Relaxed point defects in SnSbSe2Cl (Pnma)

Each is one defect in a periodic cell, named by the atoms that it adds and removes. Nearby atoms may have rearranged, and its site needn't be the most stable one. Unless it was free, the lattice is the bulk crystal's, which may come from another functional.

Sb in place of one Cl atom (Cl11Sb13Se24Sn12, charge +4), relaxed in r2SCAN+rVV10:
60
Lattice="0 11.7789 0 0 0 11.8636 12.6251 0 0" pbc="T T T"
Se 11.067 0.954 0.509
Sn 4.235 4.898 0.477
Sn 4.255 8.887 0.452
Se 10.993 4.894 0.561
Se 11.005 8.81 0.571
Sn 5.088 1.032 1.134
Cl 6.713 8.953 1.433
Cl 6.686 4.816 1.465
Sb 8.76 0.957 1.875
Sb 12.174 3.001 1.959
Sb 12.05 6.849 2.035
Sb 12.185 10.7 1.974
Se 3.575 6.902 2.324
Se 3.636 10.901 2.34
Se 3.577 2.886 2.354
Se 9.901 2.905 3.45
Se 9.903 10.796 3.455
Se 9.893 6.843 3.587
Sb 5.707 6.881 3.799
Sb 5.727 2.937 4.031
Sb 5.757 10.821 4.034
Cl 0.314 4.827 4.319
Cl 0.299 8.88 4.31
Cl 0.339 0.969 4.385
Se 4.655 4.941 5.315
Se 4.667 8.828 5.322
Se 4.65 0.982 5.461
Sn 10.639 0.965 5.48
Sn 10.611 4.96 5.466
Sn 10.6 8.716 5.486
Sn 1.968 2.959 6.43
Sn 1.961 10.768 6.423
Se 7.834 2.985 6.459
Sn 2.083 6.859 6.513
Se 7.873 10.774 6.471
Se 7.934 6.882 6.594
Cl 12.059 6.857 7.121
Cl 12.145 2.924 7.363
Cl 12.137 10.799 7.355
Sb 6.763 0.988 7.831
Sb 6.797 8.844 7.947
Sb 6.789 4.924 7.958
Se 2.665 0.973 8.277
Se 2.577 4.894 8.332
Se 2.573 8.835 8.327
Se 9.004 0.994 9.338
Se 8.926 4.907 9.561
Se 8.905 8.882 9.594
Sb 0.527 0.979 9.703
Sb 0.444 4.93 9.92
Sb 0.448 8.815 9.926
Cl 5.851 2.871 10.375
Cl 5.845 6.876 10.442
Cl 5.802 10.976 10.437
Sn 8.269 2.888 11.152
Sn 8.24 10.907 11.153
Se 1.484 2.91 11.294
Se 1.566 6.871 11.328
Se 1.489 10.831 11.305
Sn 8.195 6.886 11.541

Sb in place of one Cl atom (Cl11Sb13Se24Sn12, charge -2), loosely relaxed in r2SCAN+rVV10:
60
Lattice="0 11.7789 0 0 0 11.8636 12.6251 0 0" pbc="T T T"
Se 11.004 0.978 0.529
Sn 4.273 0.977 0.65
Sn 4.192 4.941 0.647
Se 10.983 4.914 0.594
Sn 4.182 8.79 0.614
Se 10.969 8.816 0.598
Cl 6.652 8.775 1.431
Cl 6.65 4.956 1.484
Sb 6.971 0.983 1.824
Sb 12.056 2.939 1.997
Sb 12.072 6.867 2.026
Sb 12.051 10.793 1.989
Se 3.496 2.996 2.473
Se 3.482 6.878 2.505
Se 3.499 10.725 2.457
Se 9.947 2.964 3.564
Se 9.956 6.861 3.602
Se 9.94 10.768 3.559
Sb 5.826 2.857 3.725
Sb 5.83 10.848 3.703
Sb 5.617 6.89 4.157
Cl 0.388 0.977 4.407
Cl 0.412 4.881 4.408
Cl 0.403 8.859 4.417
Se 4.828 0.95 5.279
Sn 10.592 0.975 5.383
Sn 10.662 4.916 5.467
Sn 10.648 8.817 5.458
Se 4.628 5.022 5.625
Se 4.61 8.736 5.653
Sn 2.288 6.886 6.395
Se 7.965 2.909 6.47
Sn 2.119 2.978 6.467
Se 7.938 6.861 6.465
Sn 2.111 10.778 6.452
Se 7.963 10.796 6.49
Cl 12.278 2.937 7.401
Cl 12.195 6.872 7.447
Cl 12.264 10.814 7.413
Sb 6.899 0.971 7.91
Sb 6.862 4.893 7.878
Sb 6.881 8.829 7.92
Se 2.78 0.985 8.314
Se 2.708 4.915 8.366
Se 2.689 8.848 8.367
Se 9.063 4.89 9.405
Se 9.071 8.83 9.432
Se 9.007 0.97 9.526
Sb 0.618 0.99 9.825
Sb 0.518 4.916 9.802
Sb 0.499 8.839 9.796
Cl 5.912 2.959 10.348
Cl 5.938 6.854 10.269
Cl 5.907 10.771 10.339
Sn 8.37 6.849 11.208
Se 1.602 2.962 11.284
Sn 8.308 2.952 11.346
Se 1.524 6.879 11.282
Se 1.586 10.788 11.285
Sn 8.289 10.785 11.373

Sb in place of one Cl atom (Cl11Sb13Se24Sn12, charge -4), loosely relaxed in r2SCAN+rVV10:
60
Lattice="0 11.7789 0 0 0 11.8636 12.6251 0 0" pbc="T T T"
Se 10.912 0.827 0.312
Se 10.81 4.929 0.322
Se 10.903 8.895 0.441
Sn 4.409 0.938 0.582
Sn 4.162 4.941 0.59
Sn 4.21 8.809 0.569
Cl 6.643 4.962 1.386
Cl 6.657 8.791 1.407
Sb 12.023 10.786 1.771
Sb 7.091 0.969 1.866
Sb 12.171 3.425 1.99
Sb 12.169 6.418 2.009
Se 3.544 2.958 2.375
Se 3.472 6.888 2.438
Se 3.544 10.739 2.415
Se 9.949 10.763 3.51
Se 10.037 3.111 3.578
Se 10.04 6.736 3.597
Sb 5.865 2.862 3.698
Sb 5.86 10.858 3.703
Sb 5.583 6.905 4.164
Cl 0.416 1.025 4.465
Cl 0.453 8.812 4.453
Cl 0.516 4.89 4.949
Se 4.793 0.972 5.219
Sn 10.612 1.005 5.273
Sn 10.683 8.811 5.315
Sn 10.608 4.921 5.603
Se 4.515 5.029 5.557
Se 4.549 8.747 5.637
Se 7.887 2.933 6.384
Se 7.863 6.861 6.398
Sn 2.269 6.936 6.505
Se 7.909 10.814 6.462
Sn 2.105 2.925 6.558
Sn 2.091 10.803 6.6
Cl 12.219 10.805 7.438
Cl 12.275 2.856 7.574
Cl 12.193 6.93 7.729
Sb 6.772 4.903 7.777
Sb 6.85 0.967 7.912
Sb 6.847 8.876 7.942
Se 2.738 4.897 8.404
Se 2.744 0.966 8.455
Se 2.674 8.89 8.492
Se 8.97 4.911 9.334
Se 9.112 8.825 9.321
Se 9.04 1.03 9.382
Sb 0.505 4.912 9.783
Sb 0.412 8.857 9.913
Sb 0.507 0.958 9.967
Cl 5.915 10.779 10.039
Cl 5.885 6.89 10.202
Cl 5.873 2.949 10.293
Sn 8.344 6.903 11.141
Sn 8.308 2.945 11.257
Se 1.558 2.987 11.332
Se 1.5 6.843 11.304
Se 1.587 10.784 11.389
Sn 8.664 10.824 11.356

Sb in place of one Cl atom (Cl11Sb13Se24Sn12, charge +3, atomic moments summing to 0.5 μB), loosely relaxed in r2SCAN+rVV10:
60
Lattice="0 11.7789 0 0 0 11.8636 12.6251 0 0" pbc="T T T"
Se 11.02 0.952 0.482
Sn 4.267 4.884 0.548
Sn 4.286 8.87 0.524
Se 10.982 4.914 0.56
Se 10.983 8.799 0.58
Sn 5.071 1.013 1.175
Cl 6.751 8.95 1.428
Cl 6.723 4.799 1.465
Sb 8.594 0.97 1.862
Sb 12.115 2.978 1.94
Sb 12.128 10.724 1.964
Sb 12.044 6.851 2.05
Se 3.608 2.888 2.433
Se 3.622 6.887 2.39
Se 3.65 10.869 2.415
Se 9.826 2.904 3.419
Se 9.834 10.81 3.428
Se 9.891 6.845 3.599
Sb 5.745 6.877 3.921
Sb 5.753 2.894 4.046
Sb 5.765 10.837 4.048
Cl 0.288 4.8 4.32
Cl 0.272 8.904 4.326
Cl 0.29 0.975 4.383
Sn 10.571 0.977 5.424
Se 4.711 4.986 5.436
Se 4.716 8.769 5.448
Se 4.661 0.971 5.479
Sn 10.603 4.972 5.494
Sn 10.581 8.724 5.498
Sn 2.102 6.862 6.433
Sn 1.946 10.775 6.445
Sn 1.969 2.959 6.46
Se 7.85 2.961 6.496
Se 7.89 10.77 6.512
Se 8.003 6.864 6.611
Cl 12.004 6.849 7.104
Cl 12.158 2.937 7.394
Cl 12.135 10.8 7.376
Sb 6.765 0.973 7.871
Sb 6.793 4.926 7.95
Sb 6.818 8.818 7.959
Se 2.67 0.971 8.299
Se 2.611 4.918 8.319
Se 2.591 8.821 8.31
Se 9.015 0.985 9.354
Se 8.964 4.902 9.551
Se 8.96 8.852 9.585
Sb 0.529 0.978 9.738
Sb 0.487 4.945 9.908
Sb 0.478 8.8 9.915
Cl 5.869 2.918 10.302
Cl 5.833 10.865 10.333
Cl 5.848 6.869 10.45
Sn 8.253 2.898 11.136
Sn 8.229 10.867 11.138
Se 1.509 2.927 11.3
Se 1.607 6.874 11.346
Se 1.514 10.811 11.306
Sn 8.214 6.868 11.516

Sb in place of one Cl atom (Cl11Sb13Se24Sn12, charge +1, atomic moments summing to 0.6 μB), relaxed in r2SCAN+rVV10:
60
Lattice="0 11.7789 0 0 0 11.8636 12.6251 0 0" pbc="T T T"
Se 11 0.845 0.437
Sn 4.285 4.945 0.539
Se 10.929 4.886 0.55
Se 10.975 8.786 0.589
Sn 4.276 8.875 0.553
Sn 4.822 1.041 0.968
Cl 6.73 8.909 1.445
Cl 6.713 4.905 1.48
Sb 11.9 2.852 1.924
Sb 7.842 1.072 1.989
Sb 12.019 6.816 2.041
Sb 12.054 10.737 2.002
Se 3.624 2.94 2.426
Se 3.606 6.904 2.413
Se 3.646 10.854 2.447
Se 9.677 2.814 3.43
Se 9.919 6.832 3.633
Se 9.928 10.724 3.57
Sb 5.786 2.899 3.962
Sb 5.729 6.901 3.991
Sb 5.804 10.848 4.004
Cl 0.291 4.754 4.319
Cl 0.304 0.991 4.405
Cl 0.377 8.811 4.415
Sn 10.545 0.941 5.392
Se 4.71 0.992 5.402
Sn 10.633 4.948 5.52
Se 4.696 5.041 5.488
Se 4.702 8.805 5.475
Sn 10.624 8.798 5.481
Sn 2.107 6.813 6.377
Sn 2.022 2.93 6.486
Se 7.87 2.971 6.465
Se 7.984 6.891 6.529
Sn 2.004 10.779 6.454
Se 7.892 10.812 6.502
Cl 12.063 6.72 7.223
Cl 12.205 10.802 7.409
Cl 12.233 2.924 7.454
Sb 6.805 1.02 7.894
Sb 6.806 4.952 7.892
Sb 6.83 8.834 7.923
Se 2.709 0.963 8.32
Se 2.688 4.904 8.326
Se 2.644 8.78 8.273
Se 9.002 1.018 9.397
Se 8.999 4.969 9.431
Se 8.973 8.921 9.547
Sb 0.575 0.958 9.85
Sb 0.561 4.891 9.872
Sb 0.546 8.8 9.871
Cl 5.833 10.826 10.227
Cl 5.927 2.977 10.328
Cl 5.885 6.89 10.388
Sn 8.349 2.99 11.217
Sn 8.212 10.915 11.219
Se 1.578 2.923 11.34
Se 1.598 6.857 11.329
Se 1.622 10.757 11.287
Sn 8.302 6.898 11.379

Sb in place of one Cl atom (Cl11Sb13Se24Sn12, charge -1, atomic moments summing to 0.6 μB), relaxed in r2SCAN+rVV10:
60
Lattice="0 11.7789 0 0 0 11.8636 12.6251 0 0" pbc="T T T"
Se 11.016 0.967 0.53
Sn 4.372 0.995 0.64
Sn 4.205 4.938 0.613
Se 10.991 4.907 0.566
Sn 4.206 8.824 0.596
Se 10.969 8.826 0.576
Cl 6.67 8.829 1.444
Cl 6.638 4.896 1.527
Sb 7.116 0.978 1.883
Sb 12.055 2.939 1.992
Sb 12.051 6.868 2.009
Sb 12.057 10.782 1.998
Se 3.456 2.964 2.441
Se 3.525 10.764 2.446
Se 3.527 6.882 2.473
Se 9.942 2.964 3.553
Se 9.937 6.858 3.578
Se 9.947 10.756 3.566
Sb 5.664 2.853 3.834
Sb 5.777 10.872 3.815
Sb 5.681 6.884 4.06
Cl 0.382 0.979 4.413
Cl 0.407 4.885 4.403
Cl 0.408 8.842 4.425
Se 4.723 0.948 5.364
Sn 10.591 0.976 5.382
Sn 10.651 4.914 5.434
Sn 10.641 8.805 5.441
Se 4.703 4.948 5.489
Se 4.645 8.688 5.589
Se 7.93 2.912 6.445
Sn 2.193 6.893 6.418
Sn 2.091 2.964 6.485
Se 7.961 6.87 6.487
Sn 2.073 10.789 6.469
Se 7.932 10.796 6.494
Cl 12.277 2.949 7.418
Cl 12.238 6.872 7.449
Cl 12.253 10.802 7.415
Sb 6.892 0.98 7.926
Sb 6.888 4.898 7.893
Sb 6.842 8.82 7.905
Se 2.746 0.982 8.326
Se 2.752 4.915 8.345
Se 2.705 8.843 8.347
Se 9.066 4.908 9.411
Se 9.029 0.986 9.499
Se 9.025 8.841 9.472
Sb 0.566 4.919 9.806
Sb 0.533 8.842 9.821
Sb 0.593 0.986 9.854
Cl 5.927 2.963 10.344
Cl 5.907 6.842 10.307
Cl 5.885 10.793 10.309
Se 1.616 2.957 11.287
Sn 8.323 2.96 11.325
Sn 8.33 6.85 11.255
Se 1.567 6.88 11.292
Se 1.609 10.79 11.297
Sn 8.264 10.822 11.319

Sb in place of one Se atom (Cl12Sb13Se23Sn12, charge -1), relaxed in r2SCAN+rVV10:
60
Lattice="0 11.7789 0 0 0 11.8636 12.6251 0 0" pbc="T T T"
Sn 4.273 4.913 0.509
Sn 4.27 8.842 0.5
Sn 4.308 0.991 0.553
Se 11.019 0.97 0.622
Se 10.997 4.892 0.587
Se 10.998 8.831 0.588
Cl 6.697 4.98 1.368
Cl 6.693 8.774 1.359
Cl 6.71 0.986 1.512
Sb 12.079 2.944 2.041
Sb 12.054 6.86 2.02
Sb 12.082 10.774 2.04
Se 3.602 2.966 2.383
Se 3.556 6.878 2.367
Se 3.601 10.785 2.377
Se 9.893 6.861 3.525
Se 9.929 2.924 3.56
Se 9.932 10.793 3.563
Sb 5.766 3.027 3.936
Sb 5.69 6.877 3.922
Sb 5.764 10.726 3.931
Cl 0.376 4.928 4.445
Cl 0.405 0.978 4.478
Cl 0.379 8.805 4.452
Sn 10.59 0.969 5.445
Sn 10.572 4.909 5.391
Se 4.68 4.955 5.396
Se 4.677 8.803 5.394
Sn 10.573 8.812 5.395
Sb 4.621 0.987 5.559
Sn 1.999 2.94 6.487
Se 7.972 2.956 6.467
Sn 2.047 6.875 6.506
Se 7.938 6.862 6.477
Sn 2.002 10.814 6.483
Se 7.972 10.768 6.466
Cl 12.172 2.962 7.469
Cl 12.24 6.87 7.452
Cl 12.17 10.78 7.469
Sb 6.773 0.974 7.775
Sb 6.951 4.895 7.959
Sb 6.955 8.831 7.961
Se 2.58 0.987 8.361
Se 2.707 4.906 8.362
Se 2.707 8.846 8.361
Se 9.173 0.975 9.429
Se 9.108 4.91 9.447
Se 9.112 8.821 9.446
Sb 0.421 0.987 9.891
Sb 0.544 4.913 9.857
Sb 0.545 8.839 9.856
Cl 5.964 2.932 10.311
Cl 5.97 6.864 10.257
Cl 5.965 10.8 10.302
Sn 8.42 2.874 11.232
Sn 8.417 10.855 11.232
Se 1.549 2.938 11.314
Se 1.577 6.874 11.319
Sn 8.354 6.865 11.324
Se 1.549 10.812 11.314

Sn in place of one Cl atom (Cl11Sb12Se24Sn13, charge +1), relaxed in r2SCAN+rVV10:
60
Lattice="0 11.7789 0 0 0 11.8636 12.6251 0 0" pbc="T T T"
Se 11.02 0.963 0.485
Sn 4.24 4.877 0.585
Se 10.982 4.915 0.578
Se 10.982 8.803 0.588
Sn 4.282 8.875 0.557
Sn 4.832 1.019 1.184
Cl 6.663 4.723 1.497
Cl 6.701 9.014 1.488
Sn 8.502 0.964 1.894
Sb 12.075 2.961 1.965
Sb 12.084 10.748 1.978
Sb 12.047 6.853 2.058
Se 3.615 6.891 2.411
Se 3.434 2.932 2.487
Se 3.484 10.827 2.462
Se 9.864 2.914 3.48
Se 9.881 10.795 3.496
Se 9.924 6.85 3.629
Sb 5.637 2.723 3.918
Sb 5.646 10.992 3.947
Sb 5.728 6.881 4.019
Cl 0.324 4.816 4.342
Cl 0.315 8.903 4.344
Cl 0.331 0.978 4.432
Sn 10.576 0.976 5.411
Se 4.573 0.973 5.522
Sn 10.63 4.967 5.533
Se 4.696 8.73 5.529
Sn 10.627 8.728 5.544
Se 4.678 5.077 5.556
Se 7.852 2.945 6.427
Sn 2.29 6.873 6.361
Sn 2.004 2.984 6.482
Se 7.986 6.855 6.514
Sn 1.999 10.765 6.479
Se 7.879 10.771 6.452
Cl 11.975 6.854 7.172
Cl 12.196 2.959 7.446
Cl 12.188 10.78 7.44
Sb 6.756 4.918 7.825
Sb 6.831 0.975 7.869
Sb 6.786 8.809 7.852
Se 2.66 0.983 8.319
Se 2.672 4.929 8.344
Se 2.685 8.826 8.344
Se 9.063 0.978 9.311
Se 8.975 4.919 9.467
Se 8.981 8.808 9.49
Sb 0.526 0.984 9.798
Sb 0.533 4.952 9.874
Sb 0.546 8.798 9.875
Cl 5.921 2.925 10.214
Cl 5.912 10.824 10.237
Cl 5.84 6.86 10.433
Sn 8.309 2.923 11.104
Sn 8.307 10.816 11.108
Se 1.527 2.942 11.305
Se 1.537 10.806 11.306
Se 1.609 6.873 11.353
Sn 8.25 6.851 11.379

Sn in place of one Cl atom (Cl11Sb12Se24Sn13, charge +3), relaxed in r2SCAN+rVV10:
60
Lattice="0 11.7789 0 0 0 11.8636 12.6251 0 0" pbc="T T T"
Sn 3.894 0.997 0.406
Sn 4.289 4.891 0.498
Sn 4.293 8.868 0.494
Se 10.99 0.956 0.629
Se 11.012 4.899 0.609
Se 11.015 8.81 0.618
Cl 6.701 4.827 1.5
Cl 6.717 8.924 1.474
Sn 8.561 0.968 1.988
Sb 12.117 2.987 2.053
Sb 12.059 6.85 2.079
Sb 12.125 10.716 2.066
Se 3.615 6.876 2.334
Se 3.54 2.914 2.362
Se 3.561 10.846 2.357
Se 9.904 2.921 3.545
Se 9.903 10.79 3.546
Se 9.9 6.853 3.609
Sb 5.75 6.87 3.831
Sb 5.674 2.876 3.935
Sb 5.682 10.855 3.949
Cl 0.324 4.849 4.422
Cl 0.321 8.863 4.415
Cl 0.357 0.969 4.47
Se 4.714 4.901 5.315
Se 4.692 8.834 5.313
Se 4.624 0.979 5.455
Sn 10.624 0.965 5.53
Sn 10.584 4.968 5.511
Sn 10.585 8.734 5.523
Sn 2.005 2.961 6.457
Se 7.871 2.962 6.451
Sn 2.046 6.866 6.497
Sn 2.002 10.773 6.451
Se 7.886 10.771 6.458
Se 7.933 6.876 6.555
Cl 12.114 6.861 7.277
Cl 12.191 2.949 7.43
Cl 12.184 10.785 7.418
Sb 6.845 0.979 7.876
Sb 6.85 4.905 7.951
Sb 6.855 8.844 7.963
Se 2.655 0.976 8.319
Se 2.664 4.91 8.352
Se 2.65 8.828 8.35
Se 9.092 0.979 9.33
Se 9.022 4.921 9.503
Se 9.01 8.833 9.528
Sb 0.48 0.983 9.717
Sb 0.54 4.945 9.898
Sb 0.535 8.805 9.909
Cl 5.968 2.876 10.361
Cl 5.906 6.869 10.418
Cl 5.949 10.902 10.397
Sn 8.385 2.907 11.149
Sn 8.369 10.851 11.165
Se 1.471 2.875 11.332
Se 1.473 10.868 11.336
Se 1.616 6.871 11.354
Sn 8.275 6.867 11.463

Sn in place of one Cl atom (Cl11Sb12Se24Sn13, charge -1, atomic moments summing to 1.1 μB), loosely relaxed in r2SCAN+rVV10:
60
Lattice="0 11.7789 0 0 0 11.8636 12.6251 0 0" pbc="T T T"
Se 11.016 0.975 0.507
Sn 4.231 4.914 0.628
Se 10.993 4.898 0.571
Sn 4.227 8.823 0.55
Se 10.965 8.817 0.573
Sn 4.561 1.001 0.885
Cl 6.661 8.868 1.449
Cl 6.65 4.879 1.55
Sn 7.45 1 2.027
Sb 12.051 2.931 1.991
Sb 12.041 6.864 2.02
Sb 12.036 10.784 1.981
Se 3.492 10.768 2.436
Se 3.493 2.967 2.493
Se 3.549 6.9 2.45
Se 9.927 2.94 3.543
Se 9.912 10.778 3.538
Se 9.942 6.855 3.603
Sb 5.745 10.943 3.797
Sb 5.748 2.802 3.876
Sb 5.667 6.914 4.085
Cl 0.361 0.965 4.431
Cl 0.392 4.877 4.373
Cl 0.386 8.852 4.399
Se 4.692 0.951 5.404
Sn 10.569 0.967 5.378
Sn 10.661 4.922 5.474
Se 4.679 5.023 5.547
Sn 10.642 8.796 5.47
Se 4.626 8.709 5.619
Se 7.897 2.919 6.413
Sn 2.25 6.89 6.382
Sn 2.07 2.966 6.47
Se 7.956 6.867 6.479
Sn 2.048 10.78 6.465
Se 7.901 10.78 6.461
Cl 12.256 2.94 7.421
Cl 12.148 6.856 7.355
Cl 12.235 10.795 7.453
Sb 6.805 4.908 7.825
Sb 6.875 0.974 7.887
Sb 6.802 8.818 7.87
Se 2.705 0.978 8.311
Se 2.735 4.912 8.34
Se 2.696 8.837 8.347
Se 9.033 0.985 9.424
Se 9.01 4.909 9.389
Se 8.995 8.83 9.444
Sb 0.584 4.909 9.834
Sb 0.539 8.812 9.83
Sb 0.564 0.984 9.86
Cl 5.924 2.955 10.302
Cl 5.904 10.816 10.294
Cl 5.886 6.842 10.356
Sn 8.334 2.96 11.234
Se 1.631 2.938 11.293
Sn 8.328 6.849 11.253
Se 1.585 6.87 11.315
Se 1.595 10.781 11.283
Sn 8.308 10.814 11.262

Sn in place of one Cl atom (Cl11Sb12Se24Sn13, charge -3), loosely relaxed in r2SCAN+rVV10:
60
Lattice="0 11.7789 0 0 0 11.8636 12.6251 0 0" pbc="T T T"
Se 10.974 0.979 0.447
Se 11.031 4.952 0.603
Sn 4.239 8.799 0.589
Se 11.031 8.796 0.628
Sn 3.686 0.981 0.749
Sn 4.238 4.944 0.689
Sn 6.57 0.989 1.424
Cl 6.715 8.752 1.384
Cl 6.692 4.979 1.516
Sb 12.003 2.915 1.995
Sb 12.01 10.839 2.002
Sb 12.1 6.867 2.122
Se 3.58 6.91 2.506
Se 3.47 10.649 2.539
Se 3.448 3.054 2.583
Se 9.864 2.908 3.484
Se 9.864 10.818 3.498
Sb 5.875 2.789 3.626
Se 9.924 6.857 3.611
Sb 5.9 10.875 3.556
Sb 5.715 6.925 4.209
Cl 0.341 4.788 4.339
Cl 0.336 8.935 4.343
Cl 0.381 0.987 4.462
Se 4.928 0.908 5.231
Sn 10.549 0.978 5.341
Sn 10.608 4.93 5.495
Sn 10.603 8.792 5.49
Se 4.678 5.022 5.587
Se 4.635 8.691 5.737
Sn 2.441 6.873 6.31
Se 7.996 2.899 6.491
Sn 2.097 3.03 6.534
Se 7.989 6.862 6.457
Sn 2.066 10.724 6.511
Se 8.004 10.801 6.532
Cl 11.987 6.857 7.017
Cl 12.29 3.01 7.475
Cl 12.244 10.756 7.458
Sb 6.879 0.97 7.893
Sb 6.929 4.889 7.907
Sb 6.953 8.836 7.981
Se 2.77 0.976 8.298
Se 2.743 4.989 8.393
Se 2.654 8.779 8.396
Se 9.117 4.898 9.407
Se 9.002 0.979 9.529
Se 9.135 8.822 9.451
Sb 0.632 0.992 9.868
Sb 0.578 5.124 9.888
Sb 0.518 8.626 9.902
Cl 5.93 2.996 10.298
Cl 5.974 6.841 10.293
Cl 5.945 10.75 10.274
Sn 8.431 6.849 11.209
Se 1.689 2.918 11.304
Se 1.665 10.858 11.334
Sn 8.312 2.895 11.378
Sn 8.314 10.867 11.431
Se 1.698 6.88 11.494

Sn in place of one Cl atom (Cl11Sb12Se24Sn13, charge +2, atomic moments summing to 0.5 μB), relaxed in r2SCAN+rVV10:
60
Lattice="0 11.7789 0 0 0 11.8636 12.6251 0 0" pbc="T T T"
Se 11.002 0.958 0.508
Sn 4.289 8.881 0.527
Sn 4.253 4.877 0.556
Se 10.979 4.912 0.575
Se 10.98 8.804 0.59
Sn 4.915 1.024 1.152
Cl 6.684 4.761 1.497
Cl 6.725 8.982 1.465
Sn 8.519 0.953 1.921
Sb 12.082 2.965 1.971
Sb 12.099 10.74 1.983
Sb 12.043 6.853 2.057
Se 3.615 6.89 2.374
Se 3.551 10.851 2.429
Se 3.497 2.915 2.458
Se 9.862 2.918 3.485
Se 9.876 10.792 3.493
Se 9.901 6.848 3.604
Sb 5.747 6.876 3.915
Sb 5.666 2.86 4.004
Sb 5.686 10.87 4.008
Cl 0.304 8.893 4.347
Cl 0.318 0.975 4.431
Cl 0.312 4.821 4.352
Sn 10.576 0.974 5.44
Se 4.701 5.001 5.431
Se 4.703 8.763 5.431
Se 4.605 0.97 5.495
Sn 10.606 4.96 5.498
Sn 10.599 8.738 5.504
Sn 2.105 6.864 6.439
Sn 1.979 2.962 6.478
Se 7.834 2.96 6.453
Se 7.981 6.866 6.531
Sn 1.967 10.775 6.473
Se 7.874 10.769 6.466
Cl 12.057 6.854 7.159
Cl 12.178 2.947 7.431
Cl 12.163 10.785 7.419
Sb 6.804 0.974 7.882
Sb 6.801 4.929 7.907
Sb 6.827 8.814 7.916
Se 2.664 0.976 8.318
Se 2.641 4.923 8.334
Se 2.633 8.816 8.33
Se 9.059 0.986 9.312
Se 8.993 4.923 9.481
Se 8.995 8.818 9.508
Sb 0.525 0.979 9.783
Sb 0.514 4.938 9.907
Sb 0.515 8.807 9.911
Cl 5.902 2.933 10.224
Cl 5.896 10.84 10.273
Cl 5.844 6.867 10.448
Sn 8.293 2.913 11.107
Sn 8.3 10.841 11.112
Se 1.532 2.928 11.309
Se 1.539 10.81 11.314
Se 1.614 6.872 11.355
Sn 8.243 6.86 11.419

Sn in place of one Cl atom (Cl11Sb12Se24Sn13, charge -2, atomic moments summing to 0.5 μB), relaxed in r2SCAN+rVV10:
60
Lattice="0 11.7789 0 0 0 11.8636 12.6251 0 0" pbc="T T T"
Se 11.006 0.989 0.447
Se 11.068 4.945 0.562
Sn 4.276 8.829 0.645
Se 11.049 8.813 0.579
Sn 3.667 0.956 0.733
Sn 4.283 4.882 0.685
Sn 6.567 0.983 1.368
Cl 6.72 8.837 1.518
Cl 6.704 4.882 1.604
Sb 12.047 2.925 1.98
Sb 12.043 10.838 1.978
Sb 12.099 6.878 2.079
Se 3.623 6.876 2.486
Se 3.409 2.997 2.589
Se 3.417 10.693 2.582
Se 9.885 2.918 3.455
Se 9.884 10.818 3.47
Se 9.924 6.866 3.565
Sb 5.771 10.996 3.732
Sb 5.724 2.793 3.864
Sb 5.774 6.889 4.113
Cl 0.35 4.806 4.296
Cl 0.354 8.934 4.316
Cl 0.385 0.99 4.458
Sn 10.551 0.986 5.31
Se 4.736 0.948 5.423
Sn 10.615 4.923 5.43
Sn 10.61 8.813 5.433
Se 4.766 4.924 5.475
Se 4.685 8.647 5.639
Sn 2.297 6.898 6.312
Se 7.963 2.902 6.496
Sn 2.051 3.014 6.533
Se 8.004 6.861 6.471
Sn 2.023 10.753 6.509
Se 7.954 10.801 6.523
Cl 12.079 6.86 6.98
Cl 12.264 3.029 7.475
Cl 12.229 10.747 7.45
Sb 6.938 4.904 7.926
Sb 6.887 8.819 7.932
Sb 6.901 0.967 7.968
Se 2.73 0.98 8.3
Se 2.768 5.006 8.337
Se 2.662 8.762 8.34
Se 9.112 4.913 9.424
Se 9.07 0.978 9.509
Se 9.075 8.827 9.46
Sb 0.607 0.988 9.887
Sb 0.623 5.155 9.877
Sb 0.546 8.579 9.897
Cl 5.979 2.973 10.306
Cl 5.956 10.785 10.29
Cl 5.935 6.843 10.402
Sn 8.401 6.862 11.247
Se 1.721 2.905 11.293
Se 1.679 10.841 11.31
Sn 8.386 2.906 11.366
Sn 8.361 10.841 11.372
Se 1.775 6.88 11.493

Sn in place of one Se atom (Cl12Sb12Se23Sn13, charge -2), relaxed in r2SCAN+rVV10:
60
Lattice="0 11.7789 0 0 0 11.8636 12.6251 0 0" pbc="T T T"
Sn 4.339 0.993 0.532
Sn 4.27 4.911 0.475
Sn 4.273 8.838 0.46
Se 10.969 4.874 0.629
Se 10.972 8.843 0.632
Se 11.031 0.97 0.679
Cl 6.703 5.007 1.278
Cl 6.703 8.739 1.266
Cl 6.729 0.985 1.489
Sb 12.044 6.856 2.035
Sb 12.107 2.95 2.076
Sb 12.109 10.766 2.074
Se 3.609 2.969 2.346
Se 3.553 6.878 2.332
Se 3.616 10.778 2.331
Se 9.886 6.86 3.548
Se 9.965 2.912 3.614
Se 9.967 10.804 3.616
Sb 5.66 6.877 3.939
Sb 5.754 10.712 3.937
Sb 5.748 3.038 3.956
Cl 0.439 0.978 4.549
Cl 0.379 4.953 4.478
Cl 0.383 8.78 4.479
Sn 10.571 4.911 5.424
Se 4.637 4.967 5.399
Se 4.639 8.794 5.392
Sn 10.574 8.807 5.428
Sn 10.605 0.966 5.535
Sn 4.539 0.976 5.554
Se 7.946 2.959 6.413
Se 7.948 10.759 6.41
Sn 2.028 2.916 6.487
Se 7.911 6.86 6.455
Sn 2.036 10.848 6.475
Sn 2.068 6.883 6.556
Cl 12.147 2.966 7.499
Cl 12.245 6.876 7.49
Cl 12.139 10.783 7.512
Sb 6.648 0.968 7.635
Sb 6.968 4.878 7.96
Sb 6.97 8.843 7.956
Se 2.531 0.989 8.382
Se 2.709 4.9 8.401
Se 2.719 8.862 8.4
Se 9.306 0.979 9.447
Se 9.14 4.905 9.417
Se 9.142 8.823 9.414
Sb 0.343 0.987 9.906
Sb 0.525 4.91 9.863
Sb 0.534 8.85 9.853
Cl 6.002 6.862 10.181
Cl 6 2.927 10.266
Cl 6 10.806 10.262
Sn 8.474 2.846 11.193
Sn 8.474 10.884 11.185
Se 1.51 2.937 11.327
Se 1.531 6.877 11.341
Sn 8.362 6.866 11.306
Se 1.513 10.817 11.328
